BaHSeI (P63mc)

BaHSeI was modelled from BaHSI (P63mc; itself a constructed crystal) by replacing S by Se.

Method
VASP relaxed the cell in r2SCAN, with PBE PAW potentials (H, Se, I, Ba_sv_GW), a 520 eV cutoff, Gaussian smearing of 0.02 eV. A copy was also relaxed with the hybrid HSE06 (VASP) and PBEsol (VASP).

Computing times, on virtual CPUs of a shared Intel Xeon server
Method | k-points | One run
r2SCAN (VASP) | 5×5×2 | 3.5 min on 1 CPU
PBEsol (VASP) | 5×5×2 | 1.8 min on 1 CPU
MS-B86bl (VASP) | 5×5×2 | 5 min on 1 CPU
LAK (VASP) | 5×5×2 | 5 min on 2 CPUs
DD-PBE0 (VASP) | 3×3×1 | 5.8 min on 1 CPU
HSE06 (VASP) | 4×4×2 | 4.2 min on 16 CPUs
One run is the wall time to compute the 8-atom cell from scratch, at fixed geometry with those k-points, plus any analysis of its bands, orbitals and charges, which differs between methods. One run of DD-PBE0 (VASP) leaves out the run for its permittivity. Semilocal runs correct the energies, forces and stresses of HSE06 (VASP) for a coarse k-mesh, and a single run's time leaves them out.

Spin-orbit coupling is left out of the properties listed below, though the crystal holds I. The formation energy's elemental references include the I2 molecule. The HSE06 k-mesh is coarse, which can put its gap about 0.05 eV off.

Properties
Band gap (eV): r2SCAN gives 3.71, HSE06 gives 4.39, PBEsol gives 3.11
Formation energy (eV/atom): r2SCAN gives −1.441, HSE06 gives −1.381, PBEsol gives −1.263
Volume per atom (Å³): r2SCAN gives 35.86, HSE06 gives 36.10, PBEsol gives 33.91
Mean static permittivity: PBEsol gives 7.3
Bulk modulus (GPa): r2SCAN gives 17, PBEsol gives 17
Harmonic-mean electron mass (m_e): r2SCAN gives 0.715, HSE06 gives 0.681, PBEsol gives 0.689

In r2SCAN the gap is indirect; the valence edge is mainly Se p and I p.

Stability
At 0 K, PBEsol finds no imaginary vibration at the zone centre.

Structure
The crystal is hexagonal (P63mc). Its primitive cell in extended XYZ format, in Å:
8
Lattice="5.4495 0 0 -2.7247 4.7194 0 0 0 11.1553" pbc="T T T"
H 0 0 2.15
H 0 0 7.728
Se 0 0 0.687
Se 0 0 6.265
I 0 3.146 3.509
I 2.725 1.573 9.087
Ba 0 3.146 11.027
Ba 2.725 1.573 5.449

Ba has 4 I at 3.64 to 3.70 and 3 Se at 3.25 Å; H has 3 I at 3.43 and 1 Se at 1.46 Å.